Relaxed structures: Fm-3m CaF2(110) on Cmc21 Ge2ON2(110)

4 cells of CaF2(110) on 3 of Ge2ON2(110), with [001] along [1-10]; the film is strained by +0.7% and −0.1% in the plane and −0.2% along its normal. The learned potential PET-MAD placed the film on the substrate, for up to three pairs of terminations. DFT then relaxed up to 6 Å on each side of the interface, with the rest of the substrate held and the rest of the film rigid, and the same atoms of each slab alone.

The interface (40 Ca, 80 F, 48 Ge, 48 N and 24 O atoms), relaxed in r2SCAN+rVV10:
240
Lattice="0 5.4668 0 -15.3273 0 0 0 0 50.4" pbc="T T F"
N -14.592 2.428 6.645
N -9.483 2.428 6.645
N -4.374 2.428 6.645
Ge -12.966 2.766 7.071
Ge -7.857 2.766 7.071
Ge -2.748 2.766 7.071
O -12.248 4.341 7.081
O -7.139 4.341 7.081
O -2.03 4.341 7.081
N -11.974 1.556 7.919
N -6.865 1.556 7.919
N -1.756 1.556 7.919
Ge -15.279 1.735 8.15
Ge -10.17 1.735 8.15
Ge -5.061 1.735 8.15
Ge -12.754 5.447 8.396
Ge -7.645 5.447 8.396
Ge -2.536 5.447 8.396
N -14.547 0.107 8.652
N -9.438 0.107 8.652
N -4.329 0.107 8.652
O -14.951 2.779 9.566
O -9.842 2.779 9.566
O -4.733 2.779 9.566
Ge -15.309 4.463 9.903
Ge -10.199 4.463 9.903
Ge -5.09 4.463 9.903
N -11.994 4.806 9.922
N -6.885 4.806 9.922
N -1.776 4.806 9.922
N -14.55 4.809 11.532
N -9.441 4.809 11.532
N -4.332 4.809 11.532
Ge -12.757 5.132 11.558
Ge -7.648 5.132 11.558
Ge -2.538 5.132 11.558
O -12.311 1.32 11.964
O -7.202 1.32 11.964
O -2.093 1.32 11.964
N -11.995 4.025 12.802
N -6.886 4.025 12.802
N -1.777 4.025 12.802
Ge -15.311 4.192 13.079
Ge -10.202 4.192 13.079
Ge -5.093 4.192 13.079
Ge -12.757 2.423 13.262
Ge -7.648 2.423 13.262
Ge -2.538 2.423 13.262
N -14.55 2.591 13.539
N -9.441 2.591 13.539
N -4.332 2.591 13.539
O -14.866 5.295 14.378
O -9.757 5.295 14.378
O -4.647 5.295 14.378
Ge -15.311 1.484 14.783
Ge -10.202 1.484 14.783
Ge -5.093 1.484 14.783
N -11.995 1.806 14.809
N -6.886 1.806 14.809
N -1.777 1.806 14.809
N -14.55 1.789 16.421
N -9.441 1.789 16.421
N -4.332 1.789 16.421
Ge -12.757 2.111 16.447
Ge -7.648 2.111 16.447
Ge -2.538 2.111 16.447
O -12.311 3.766 16.853
O -7.202 3.766 16.853
O -2.093 3.766 16.853
N -11.995 1.004 17.691
N -6.886 1.004 17.691
N -1.777 1.004 17.691
Ge -15.311 1.171 17.968
Ge -10.202 1.171 17.968
Ge -5.093 1.171 17.968
Ge -12.757 4.87 18.151
Ge -7.648 4.87 18.151
Ge -2.538 4.87 18.151
N -14.55 5.037 18.428
N -9.441 5.037 18.428
N -4.332 5.037 18.428
O -14.866 2.275 19.267
O -9.757 2.275 19.267
O -4.647 2.275 19.267
Ge -15.311 3.93 19.672
Ge -10.202 3.93 19.672
Ge -5.093 3.93 19.672
N -1.778 4.231 19.688
N -11.988 4.27 19.696
N -6.882 4.281 19.711
N -14.542 4.218 21.299
N -9.442 4.198 21.324
N -4.327 4.221 21.311
Ge -12.748 4.542 21.338
Ge -2.531 4.539 21.328
Ge -7.645 4.53 21.368
O -2.091 0.735 21.683
O -12.325 0.71 21.809
O -7.249 0.694 21.876
N -11.992 3.402 22.536
N -6.887 3.39 22.571
N -1.769 3.44 22.584
Ge -10.212 3.523 22.834
Ge -5.097 3.538 22.821
Ge -15.3 3.577 22.824
Ge -2.489 1.793 23.046
Ge -12.732 1.823 23.129
Ge -7.607 1.807 23.218
N -4.279 1.975 23.293
N -14.524 2.032 23.396
N -9.414 2.005 23.483
O -14.791 4.699 24.097
O -9.864 4.627 24.201
O -4.698 4.632 24.169
Ge -5.142 0.836 24.417
Ge -0.104 0.826 24.404
Ge -10.401 0.817 24.491
N -1.799 1.239 24.61
N -12.03 1.449 24.737
N -6.765 1.439 24.763
F -14.835 0.949 26.116
F -9.632 0.943 26.096
F -4.368 1.078 26.07
Ca -2.177 2.76 26.425
Ca -9.728 3.35 26.443
F -11.725 4.425 26.391
F -7.735 4.403 26.404
Ca -13.264 2.782 26.524
F -0.129 3.61 26.65
Ca -6.202 2.856 26.651
F -4.117 3.728 26.737
F -11.226 2.224 27.777
F -8.281 2.277 27.871
F -2.075 1.287 28.1
F -13.686 1.364 28.333
F -5.791 1.384 28.328
Ca -0.149 5.324 28.292
Ca -3.996 5.368 28.338
Ca -11.778 0.079 28.367
Ca -7.742 0.109 28.358
F -13.545 4.117 28.397
F -2.082 4.077 28.379
F -9.751 4.598 28.423
F -5.956 4.19 28.497
F -3.946 1.302 30.214
F -0.212 1.278 30.2
Ca -2.069 2.682 30.247
Ca -9.737 2.814 30.153
F -0.155 4.025 30.243
F -11.603 1.352 30.27
F -7.867 1.352 30.285
Ca -13.556 2.699 30.251
Ca -5.934 2.714 30.277
F -3.985 4.032 30.259
F -11.668 4.096 30.251
F -7.839 4.103 30.266
F -13.573 1.339 32.151
F -9.741 1.339 32.151
F -5.909 1.339 32.151
F -2.077 1.339 32.151
F -13.573 4.072 32.151
F -9.741 4.072 32.151
F -5.909 4.072 32.151
F -2.077 4.072 32.151
Ca -11.657 5.439 32.151
Ca -7.825 5.439 32.151
Ca -3.993 5.439 32.151
Ca -0.162 5.439 32.151
F -11.657 1.339 34.066
F -7.825 1.339 34.066
F -3.993 1.339 34.066
F -0.162 1.339 34.066
Ca -13.573 2.706 34.066
Ca -9.741 2.706 34.066
Ca -5.909 2.706 34.066
Ca -2.077 2.706 34.066
F -11.657 4.072 34.066
F -7.825 4.072 34.066
F -3.993 4.072 34.066
F -0.162 4.072 34.066
F -13.573 1.339 35.981
F -9.741 1.339 35.981
F -5.909 1.339 35.981
F -2.077 1.339 35.981
F -13.573 4.072 35.981
F -9.741 4.072 35.981
F -5.909 4.072 35.981
F -2.077 4.072 35.981
Ca -11.657 5.439 35.981
Ca -7.825 5.439 35.981
Ca -3.993 5.439 35.981
Ca -0.162 5.439 35.981
F -11.657 1.339 37.896
F -7.825 1.339 37.896
F -3.993 1.339 37.896
F -0.162 1.339 37.896
Ca -13.573 2.706 37.896
Ca -9.741 2.706 37.896
Ca -5.909 2.706 37.896
Ca -2.077 2.706 37.896
F -11.657 4.072 37.896
F -7.825 4.072 37.896
F -3.993 4.072 37.896
F -0.162 4.072 37.896
F -13.572 1.34 39.821
F -9.74 1.34 39.821
F -5.908 1.34 39.821
F -2.076 1.34 39.821
F -13.572 4.071 39.822
F -9.74 4.071 39.822
F -5.908 4.071 39.822
F -2.076 4.071 39.822
Ca -11.656 5.439 39.785
Ca -7.824 5.439 39.785
Ca -3.993 5.439 39.785
Ca -0.161 5.439 39.785
F -11.654 1.348 41.7
F -7.823 1.348 41.7
F -3.991 1.348 41.7
F -0.159 1.348 41.7
F -11.655 4.064 41.701
F -7.823 4.064 41.701
F -3.991 4.064 41.701
F -0.159 4.064 41.701
Ca -13.571 2.706 41.808
Ca -9.74 2.706 41.808
Ca -5.908 2.706 41.808
Ca -2.076 2.706 41.808
Ca -11.654 5.439 43.469
Ca -7.822 5.439 43.469
Ca -3.99 5.439 43.469
Ca -0.159 5.439 43.469
F -13.569 1.264 43.652
F -9.738 1.264 43.652
F -5.906 1.264 43.652
F -2.074 1.264 43.652
F -13.57 4.148 43.66
F -9.738 4.148 43.66
F -5.907 4.148 43.66
F -2.075 4.148 43.66

The strained slab of Fm-3m CaF2(110) alone (40 Ca and 80 F atoms), relaxed in r2SCAN+rVV10:
120
Lattice="0 5.4668 0 -15.3273 0 0 0 0 30.72" pbc="T T F"
F -11.662 1.389 6.744
F -7.831 1.389 6.744
F -3.999 1.389 6.745
F -0.168 1.39 6.746
F -11.662 3.983 6.745
F -7.831 3.984 6.745
F -3.999 3.984 6.746
F -0.167 3.982 6.746
Ca -13.578 2.687 6.913
Ca -9.747 2.686 6.913
Ca -5.915 2.686 6.913
Ca -2.083 2.686 6.913
Ca -11.663 5.42 8.586
Ca -7.831 5.42 8.586
Ca -3.999 5.42 8.586
Ca -0.168 5.42 8.587
F -13.579 1.313 8.688
F -9.747 1.312 8.688
F -5.915 1.313 8.688
F -2.084 1.313 8.688
F -13.579 4.061 8.688
F -9.747 4.061 8.688
F -5.915 4.061 8.688
F -2.083 4.061 8.688
F -11.663 1.319 10.569
F -7.832 1.319 10.569
F -4 1.319 10.569
F -0.168 1.319 10.569
Ca -13.579 2.686 10.603
Ca -9.748 2.687 10.603
Ca -5.916 2.687 10.603
Ca -2.084 2.687 10.603
F -11.663 4.054 10.569
F -7.832 4.054 10.569
F -4 4.054 10.569
F -0.168 4.054 10.569
F -13.58 1.32 12.488
F -9.748 1.32 12.488
F -5.916 1.32 12.488
F -2.084 1.32 12.488
F -13.58 4.053 12.488
F -9.748 4.053 12.488
F -5.916 4.053 12.488
F -2.084 4.053 12.488
Ca -11.664 5.42 12.488
Ca -7.832 5.42 12.488
Ca -4 5.42 12.488
Ca -0.169 5.42 12.488
F -11.664 1.32 14.403
F -7.832 1.32 14.403
F -4 1.32 14.403
F -0.169 1.32 14.403
Ca -13.58 2.686 14.403
Ca -9.748 2.686 14.403
Ca -5.916 2.686 14.403
Ca -2.084 2.686 14.403
F -11.664 4.053 14.403
F -7.832 4.053 14.403
F -4 4.053 14.403
F -0.169 4.053 14.403
F -13.58 1.32 16.318
F -9.748 1.32 16.318
F -5.916 1.32 16.318
F -2.084 1.32 16.318
F -13.58 4.053 16.318
F -9.748 4.053 16.318
F -5.916 4.053 16.318
F -2.084 4.053 16.318
Ca -11.664 5.42 16.318
Ca -7.832 5.42 16.318
Ca -4 5.42 16.318
Ca -0.169 5.42 16.318
F -11.664 1.32 18.233
F -7.832 1.32 18.233
F -4 1.32 18.233
F -0.169 1.32 18.233
Ca -13.58 2.686 18.233
Ca -9.748 2.686 18.233
Ca -5.916 2.686 18.233
Ca -2.084 2.686 18.233
F -11.664 4.053 18.233
F -7.832 4.053 18.233
F -4 4.053 18.233
F -0.169 4.053 18.233
Ca -11.663 5.42 20.122
Ca -7.832 5.42 20.122
Ca -4 5.42 20.122
Ca -0.168 5.42 20.122
F -13.579 1.32 20.158
F -9.747 1.32 20.158
F -5.915 1.32 20.158
F -2.083 1.32 20.158
F -13.579 4.052 20.159
F -9.747 4.052 20.159
F -5.915 4.052 20.159
F -2.083 4.052 20.159
F -11.662 1.328 22.037
F -7.83 1.328 22.037
F -3.998 1.328 22.037
F -0.166 1.328 22.037
F -11.662 4.044 22.038
F -7.83 4.044 22.038
F -3.998 4.044 22.038
F -0.167 4.044 22.038
Ca -13.579 2.686 22.145
Ca -9.747 2.686 22.145
Ca -5.915 2.686 22.145
Ca -2.083 2.686 22.145
Ca -11.661 5.419 23.806
Ca -7.829 5.419 23.806
Ca -3.998 5.419 23.806
Ca -0.166 5.419 23.806
F -13.576 1.245 23.989
F -9.745 1.245 23.989
F -5.913 1.245 23.989
F -2.081 1.245 23.989
F -13.577 4.128 23.997
F -9.745 4.128 23.997
F -5.914 4.128 23.997
F -2.082 4.128 23.997
